Relaxed point defects in Sn4S5Se3 (R3m)

Each is one defect in a periodic cell, named by the atoms that it adds and removes. Nearby atoms may have rearranged, and its site needn't be the most stable one. Unless it was free, the lattice is the bulk crystal's, which may come from another functional.

One interstitial Ag atom (AgS20Se12Sn16), relaxed in r2SCAN+rVV10 with the lattice free:
49
Lattice="7.469 4.3122 -6.1488 7.469 -4.3122 6.1488 0 -8.6245 -6.1488" pbc="T T T"
S 5.55 -5.426 -8.473
S 9.394 -5.416 -8.491
S 7.481 -2.101 -8.491
Sn 3.737 -6.472 -6.951
Sn 11.206 -6.412 -6.947
Sn 7.524 -0.034 -6.947
Se 1.811 -7.584 -5.414
Se 5.664 -7.584 -5.414
Se 9.294 -7.609 -5.43
Se 13.119 -7.609 -5.43
Se 3.737 -4.248 -5.414
Se 11.206 -4.231 -5.385
Se 5.531 -1.092 -5.43
Se 9.413 -1.124 -5.385
Se 7.444 2.221 -5.43
S 7.463 -4.321 -5.309
Sn 9.299 -5.43 -3.875
Sn 13.114 -5.43 -3.875
Sn 7.421 -2.177 -3.875
Sn 9.328 1.127 -3.875
Sn 3.737 -8.64 -3.845
Sn 11.206 -8.613 -3.787
Sn 1.86 -5.388 -3.845
Sn 5.615 -5.388 -3.845
Sn 5.618 1.067 -3.787
S 3.737 -6.472 -2.411
S 11.206 -6.444 -2.404
S 9.202 -3.317 -2.37
S 13.211 -3.317 -2.37
S 7.496 -0.018 -2.404
S 11.206 0.155 -2.37
S 5.549 -9.728 -2.342
S 9.394 -9.738 -2.325
S 7.463 -6.413 -2.342
S 1.824 -3.275 -2.342
S 5.651 -3.275 -2.342
S 3.737 0.06 -2.325
Ag 11.206 -2.16 -1.506
Sn 7.42 -4.346 -0.798
Se 9.412 -5.404 0.719
Se 7.5 -2.091 0.719
S 7.481 -8.633 0.84
Se 5.531 -5.437 0.763
S 3.737 -2.15 0.84
S 11.206 -2.16 0.95
Sn 7.523 -6.489 2.274
Sn 5.615 -3.185 2.274
Sn 9.326 -3.246 2.362
S 7.447 -4.33 3.745
